Relaxed structures: I4/m Ti5Te4(110) on Im-3m W(110)

4 cells of Ti5Te4(110) on 15 of W(110), with [001] along [1-12]; the film is strained by +3.5% and −4.7% in the plane and +0.7% along its normal. The learned potential PET-MAD placed the film on the substrate, for up to three pairs of terminations. DFT then relaxed up to 6 Å on each side of the interface, with the rest of the substrate held and the rest of the film rigid, and the same atoms of each slab alone.

The interface (32 Te, 40 Ti and 90 W atoms), relaxed in r2SCAN+rVV10:
162
Lattice="0 7.7376 0 -13.6782 0 0 0 0 38.4" pbc="T T F"
W -12.765 1.292 6.532
W -10.03 1.292 6.532
W -7.294 1.292 6.532
W -4.559 1.292 6.532
W -1.823 1.292 6.532
W -10.942 3.872 6.532
W -8.206 3.872 6.532
W -5.47 3.872 6.532
W -2.735 3.872 6.532
W 0.001 3.872 6.532
W -11.854 6.451 6.532
W -9.118 6.451 6.532
W -6.382 6.451 6.532
W -3.647 6.451 6.532
W -0.911 6.451 6.532
W -10.941 0.001 8.683
W -8.206 0.001 8.683
W -5.47 0.001 8.683
W -2.734 0.001 8.683
W 0.001 0.001 8.683
W -11.853 2.58 8.683
W -9.118 2.58 8.683
W -6.382 2.58 8.683
W -3.646 2.58 8.683
W -0.911 2.58 8.683
W -12.765 5.16 8.683
W -10.03 5.16 8.683
W -7.294 5.16 8.683
W -4.558 5.16 8.683
W -1.823 5.16 8.683
W -12.766 1.29 10.911
W -10.031 1.29 10.911
W -7.295 1.29 10.911
W -4.559 1.29 10.911
W -1.824 1.29 10.911
W -10.943 3.869 10.911
W -8.207 3.869 10.911
W -5.471 3.869 10.911
W -2.736 3.869 10.911
W 0 3.869 10.911
W -11.854 6.448 10.911
W -9.119 6.448 10.911
W -6.383 6.448 10.911
W -3.647 6.448 10.911
W -0.912 6.448 10.911
W -10.943 0 13.146
W -8.205 0.001 13.141
W -11.856 2.577 13.142
W -9.118 2.583 13.141
W -6.384 2.58 13.149
W -3.647 2.578 13.146
W -0.908 2.576 13.143
W -12.769 5.159 13.147
W -10.034 5.157 13.144
W -7.292 5.158 13.147
W -4.56 5.154 13.147
W -1.824 5.158 13.142
W -5.472 7.734 13.145
W -2.738 7.735 13.145
W 0.001 7.736 13.149
W -12.776 1.286 15.403
W -10.045 1.278 15.364
W -7.286 1.307 15.366
W -4.564 1.279 15.374
W -1.811 1.282 15.389
W -13.668 3.867 15.37
W -10.944 3.865 15.371
W -8.203 3.883 15.395
W -5.488 3.876 15.414
W -2.74 3.855 15.359
W -11.868 6.443 15.403
W -9.113 6.443 15.365
W -6.373 6.437 15.387
W -3.653 6.438 15.38
W -0.905 6.462 15.384
W -8.163 0.011 17.485
W -11.881 2.582 17.53
W -3.622 2.55 17.512
W -1.815 5.133 17.502
W -10.917 0.004 17.578
W -5.491 0.004 17.552
W -9.141 2.553 17.561
W -6.455 2.567 17.622
W -0.879 2.595 17.612
W -4.534 5.136 17.599
W -12.787 5.165 17.576
W -10.004 5.155 17.567
W -2.736 7.718 17.601
W -0.038 0.004 17.697
W -7.294 5.19 17.705
Ti -1.979 1.527 19.888
Te -10.638 1.752 19.894
Ti -8.732 3.815 19.899
Ti -8.836 7.256 19.923
Te -3.833 3.683 19.985
Ti -1.921 5.876 19.975
Te -4.133 7.556 20.019
Te -10.956 5.5 20.07
Te -0.198 3.611 20.467
Te -6.936 1.752 20.56
Te -6.838 5.554 20.702
Te -13.619 7.595 20.694
Ti -11.423 3.523 21.937
Ti -4.41 5.505 21.942
Ti -11.149 7.609 21.933
Ti -4.523 1.799 21.968
Ti -9.208 1.84 22.3
Ti -2.365 3.602 22.312
Ti -9.189 5.465 22.287
Ti -2.354 7.574 22.269
Ti -0.341 5.504 22.637
Ti -0.264 1.811 22.672
Ti -7.1 3.618 22.694
Ti -7.201 7.587 22.652
Te -11.534 5.574 23.861
Te -4.699 7.519 23.883
Te -11.524 1.702 23.981
Te -4.683 3.66 23.986
Ti -2.794 1.722 24.554
Ti -9.633 3.656 24.554
Ti -2.794 5.591 24.554
Ti -9.633 7.525 24.554
Te -7.657 1.714 24.708
Te -0.818 3.649 24.708
Te -7.657 5.583 24.708
Te -0.818 7.517 24.708
Te -3.905 1.717 27.089
Te -10.744 3.652 27.089
Te -3.905 5.586 27.089
Te -10.744 7.521 27.089
Ti -8.77 1.712 27.248
Ti -1.931 3.646 27.248
Ti -8.77 5.581 27.248
Ti -1.931 7.515 27.248
Te -0.011 1.713 27.872
Te -6.85 3.647 27.872
Te -0.011 5.582 27.872
Te -6.85 7.516 27.872
Ti -11.257 1.715 29.121
Ti -4.418 3.649 29.121
Ti -11.257 5.584 29.121
Ti -4.418 7.518 29.121
Ti -2.332 1.713 29.46
Ti -9.171 3.647 29.46
Ti -2.332 5.582 29.46
Ti -9.171 7.516 29.46
Ti -7.077 1.711 29.909
Ti -0.238 3.646 29.909
Ti -7.077 5.58 29.909
Ti -0.238 7.514 29.909
Te -4.653 1.712 31.179
Te -11.492 3.646 31.179
Te -4.653 5.581 31.179
Te -11.492 7.515 31.179
Ti -9.543 1.714 31.466
Ti -2.704 3.648 31.466
Ti -9.543 5.582 31.466
Ti -2.704 7.517 31.466
Te -0.81 1.711 31.941
Te -7.649 3.646 31.941
Te -0.81 5.58 31.941
Te -7.649 7.514 31.941

The strained slab of I4/m Ti5Te4(110) alone (32 Te and 40 Ti atoms), relaxed in r2SCAN+rVV10:
72
Lattice="0 7.7376 0 -13.6782 0 0 0 0 25.6" pbc="T T F"
Te -10.68 1.7 6.752
Te -3.841 3.634 6.752
Te -10.68 5.568 6.752
Te -3.841 7.503 6.752
Ti -1.941 1.699 7.251
Ti -8.78 3.633 7.251
Ti -1.941 5.568 7.251
Ti -8.78 7.502 7.251
Te -6.863 1.699 7.514
Te -0.024 3.633 7.514
Te -6.863 5.567 7.514
Te -0.024 7.502 7.514
Ti -4.459 1.7 8.755
Ti -11.298 3.635 8.755
Ti -4.459 5.569 8.755
Ti -11.298 7.504 8.755
Ti -9.175 1.7 9.221
Ti -2.336 3.634 9.221
Ti -9.175 5.569 9.221
Ti -2.336 7.503 9.221
Ti -0.262 1.698 9.574
Ti -7.101 3.632 9.574
Ti -0.262 5.567 9.574
Ti -7.101 7.501 9.574
Te -11.504 1.701 10.784
Te -4.665 3.635 10.784
Te -11.504 5.57 10.784
Te -4.665 7.504 10.784
Ti -2.768 1.703 11.458
Ti -9.607 3.638 11.458
Ti -2.768 5.572 11.458
Ti -9.607 7.507 11.458
Te -7.631 1.696 11.613
Te -0.792 3.63 11.613
Te -7.631 5.565 11.613
Te -0.792 7.499 11.613
Te -3.879 1.699 13.994
Te -10.718 3.634 13.994
Te -3.879 5.568 13.994
Te -10.718 7.502 13.994
Ti -8.743 1.694 14.153
Ti -1.904 3.628 14.153
Ti -8.743 5.562 14.153
Ti -1.904 7.497 14.153
Te -13.663 1.695 14.777
Te -6.824 3.629 14.777
Te -13.663 5.564 14.777
Te -6.824 7.498 14.777
Ti -11.231 1.697 16.026
Ti -4.392 3.631 16.026
Ti -11.231 5.566 16.026
Ti -4.392 7.5 16.026
Ti -2.306 1.694 16.365
Ti -9.145 3.629 16.365
Ti -2.306 5.563 16.365
Ti -9.145 7.498 16.365
Ti -7.051 1.693 16.813
Ti -0.212 3.627 16.813
Ti -7.051 5.562 16.813
Ti -0.212 7.496 16.813
Te -4.627 1.694 18.083
Te -11.466 3.628 18.083
Te -4.627 5.562 18.083
Te -11.466 7.497 18.083
Ti -9.517 1.695 18.37
Ti -2.678 3.63 18.37
Ti -9.517 5.564 18.37
Ti -2.678 7.498 18.37
Te -0.784 1.693 18.846
Te -7.623 3.627 18.846
Te -0.784 5.562 18.846
Te -7.623 7.496 18.846
